Relaxed structures: P63/mmc BaAgSb(10-10) on Fm-3m SrS(100)

2 cells of BaAgSb(10-10) on 5 of SrS(100), with [1-210] along [01-3]; the film is strained by +3.5% and −1.7% in the plane and −0.2% along its normal. The learned potential PET-MAD placed the film on the substrate, for up to three pairs of terminations. DFT then relaxed up to 6 Å on each side of the interface, with the rest of the substrate held and the rest of the film rigid, and the same atoms of each slab alone.

The interface (24 Ag, 24 Ba, 30 S, 24 Sb and 30 Sr atoms), relaxed in r2SCAN+rVV10:
132
Lattice="4.2603 8.5205 0 -8.5205 4.2603 0 0 0 57.6" pbc="T T F"
S -8.517 4.264 7.119
S -4.257 4.264 7.119
S 0.004 4.264 7.119
S -4.257 8.524 7.119
S 0.004 8.524 7.119
Sr -2.126 2.133 7.165
Sr -6.387 6.393 7.165
Sr -2.126 6.393 7.165
Sr 2.134 6.393 7.165
Sr -2.126 10.653 7.165
S -2.127 2.134 10.123
Sr -8.516 4.264 10.107
Sr -4.255 4.264 10.107
Sr 0.005 4.264 10.107
S -6.387 6.395 10.123
S -2.127 6.395 10.123
S 2.133 6.395 10.123
Sr -4.255 8.524 10.107
Sr 0.005 8.524 10.107
S -2.127 10.655 10.123
S 0 0 13.129
Sr -2.13 2.13 13.129
S -4.26 4.26 13.129
S 0 4.26 13.129
Sr -6.39 6.39 13.129
Sr -2.13 6.39 13.129
Sr 2.13 6.39 13.129
S -4.26 8.521 13.129
S 0 8.521 13.129
Sr -2.13 10.651 13.129
Sr 0 0 16.142
S -2.13 2.13 16.142
Sr -4.26 4.26 16.142
Sr 0 4.26 16.142
S -6.39 6.39 16.142
S -2.13 6.39 16.142
S 2.13 6.39 16.142
Sr -4.26 8.521 16.142
Sr 0 8.521 16.142
S -2.13 10.651 16.142
S -4.255 4.251 19.148
Sr -6.392 6.385 19.107
Sr 2.151 6.382 19.138
S 0.01 8.511 19.148
S -4.257 12.775 19.142
Sr -2.111 2.127 19.172
S 0.01 4.265 19.178
Sr -2.127 6.384 19.181
S -4.258 8.505 19.175
Sr -2.14 10.639 19.168
S -6.368 6.354 22.018
Sr -4.253 4.212 22.096
S 2.135 6.414 22.108
Sr 0.005 8.54 22.087
S -2.126 2.148 22.182
Sr -8.5 4.261 22.167
Sr 0.016 4.264 22.194
S -2.112 6.368 22.213
Sr -4.239 8.468 22.217
S -2.108 10.601 22.154
Ag -6.958 6.191 24.461
Ag 3.117 6.456 24.467
Sb -8.214 4.139 25.689
Sb -6.071 8.404 25.716
Ba -2.934 9.504 27.01
Ba -0.721 3.039 27.052
Ba -5.052 5.227 27.176
Ba 1.397 7.318 27.212
Sb -3.958 2.011 28.343
Sb -1.825 6.271 28.342
Ag -8.219 4.145 28.45
Ag -6.07 8.398 28.475
Ag -2.871 4.132 29.827
Ag -0.779 8.409 29.827
Sb -7.159 6.274 29.857
Sb -4.986 10.523 29.859
Ba -1.817 0.944 31.233
Ba -6.076 3.072 31.234
Ba 0.313 5.204 31.233
Ba -3.946 7.332 31.234
Sb -2.879 4.139 32.627
Ag -7.142 6.268 32.625
Sb -0.749 8.399 32.627
Ag -5.012 10.528 32.625
Ag -3.946 2.008 34.031
Sb -8.205 4.138 34.029
Ag -1.816 6.269 34.031
Sb -6.075 8.398 34.029
Ba -0.752 3.074 35.421
Ba -5.011 5.202 35.422
Ba 1.378 7.334 35.421
Ba -2.881 9.462 35.422
Sb -3.944 2.009 36.815
Ag -8.207 4.138 36.813
Sb -1.814 6.269 36.815
Ag -6.077 8.398 36.813
Ag -2.881 4.138 38.219
Sb -7.14 6.268 38.217
Ag -0.751 8.399 38.219
Sb -5.01 10.528 38.217
Ba -1.817 0.944 39.609
Ba -6.076 3.072 39.61
Ba 0.313 5.204 39.609
Ba -3.946 7.332 39.61
Sb -2.879 4.139 41.003
Ag -7.142 6.268 41.001
Sb -0.749 8.399 41.003
Ag -5.012 10.528 41.001
Ag -3.946 2.008 42.407
Sb -8.205 4.138 42.405
Ag -1.816 6.269 42.407
Sb -6.075 8.398 42.405
Ba -0.752 3.074 43.798
Ba -5.011 5.202 43.799
Ba 1.378 7.334 43.798
Ba -2.881 9.462 43.799
Sb -3.942 2.007 45.188
Ag -8.2 4.138 45.181
Sb -1.812 6.268 45.188
Ag -6.07 8.398 45.181
Ag -2.885 4.14 46.584
Ag -0.755 8.4 46.584
Sb -7.139 6.271 46.686
Sb -5.009 10.531 46.686
Ba -1.827 0.952 47.897
Ba -6.065 3.063 47.897
Ba 0.303 5.212 47.897
Ba -3.935 7.323 47.897
Sb -2.868 4.143 49.36
Sb -0.738 8.403 49.36
Ag -3.946 2.017 50.464
Ag -1.816 6.277 50.464

The strained slab of P63/mmc BaAgSb(10-10) alone (24 Ag, 24 Ba and 24 Sb atoms), relaxed in r2SCAN+rVV10:
72
Lattice="4.2603 8.5205 0 -8.5205 4.2603 0 0 0 40.32" pbc="T T F"
Ag -7.128 6.259 7.259
Ag -4.998 10.519 7.259
Sb -8.189 4.127 8.334
Sb -6.059 8.387 8.334
Ba -0.717 3.051 9.762
Ba -5.016 5.202 9.762
Ba 1.413 7.311 9.762
Ba -2.886 9.462 9.762
Sb -3.931 1.996 11.002
Sb -1.801 6.256 11.002
Ag -8.191 4.127 11.095
Ag -6.061 8.387 11.095
Ag -2.866 4.126 12.478
Sb -7.127 6.257 12.495
Ag -0.735 8.386 12.478
Sb -4.997 10.517 12.495
Ba -1.803 0.932 13.878
Ba -6.062 3.06 13.879
Ba 0.327 5.192 13.878
Ba -3.932 7.32 13.879
Sb -2.865 4.127 15.271
Ag -7.128 6.256 15.269
Sb -0.735 8.387 15.271
Ag -4.998 10.516 15.269
Ag -3.932 1.996 16.675
Sb -8.191 4.126 16.674
Ag -1.802 6.257 16.675
Sb -6.061 8.386 16.674
Ba -0.738 3.062 18.066
Ba -4.997 5.19 18.067
Ba 1.392 7.322 18.066
Ba -2.867 9.45 18.067
Sb -3.93 1.997 19.459
Ag -8.193 4.126 19.457
Sb -1.8 6.257 19.459
Ag -6.063 8.386 19.457
Ag -2.867 4.127 20.863
Sb -7.126 6.256 20.862
Ag -0.737 8.387 20.863
Sb -4.996 10.517 20.862
Ba -1.803 0.932 22.254
Ba -6.062 3.06 22.255
Ba 0.327 5.192 22.254
Ba -3.932 7.32 22.255
Sb -2.865 4.127 23.647
Ag -7.128 6.256 23.645
Sb -0.735 8.387 23.647
Ag -4.998 10.516 23.645
Sb -8.191 4.126 25.05
Sb -6.061 8.386 25.05
Ag -3.932 1.996 25.052
Ag -1.802 6.257 25.052
Ba -0.738 3.062 26.442
Ba -4.997 5.19 26.443
Ba 1.392 7.322 26.442
Ba -2.867 9.45 26.443
Sb -3.928 1.996 27.832
Ag -8.187 4.126 27.825
Sb -1.798 6.256 27.832
Ag -6.056 8.386 27.825
Ag -2.871 4.128 29.229
Ag -0.741 8.388 29.229
Sb -7.125 6.259 29.33
Sb -4.995 10.519 29.33
Ba -1.813 0.94 30.541
Ba -6.051 3.051 30.541
Ba 0.317 5.2 30.541
Ba -3.921 7.311 30.541
Sb -2.854 4.131 32.005
Sb -0.724 8.391 32.005
Ag -3.932 2.005 33.108
Ag -1.802 6.265 33.108
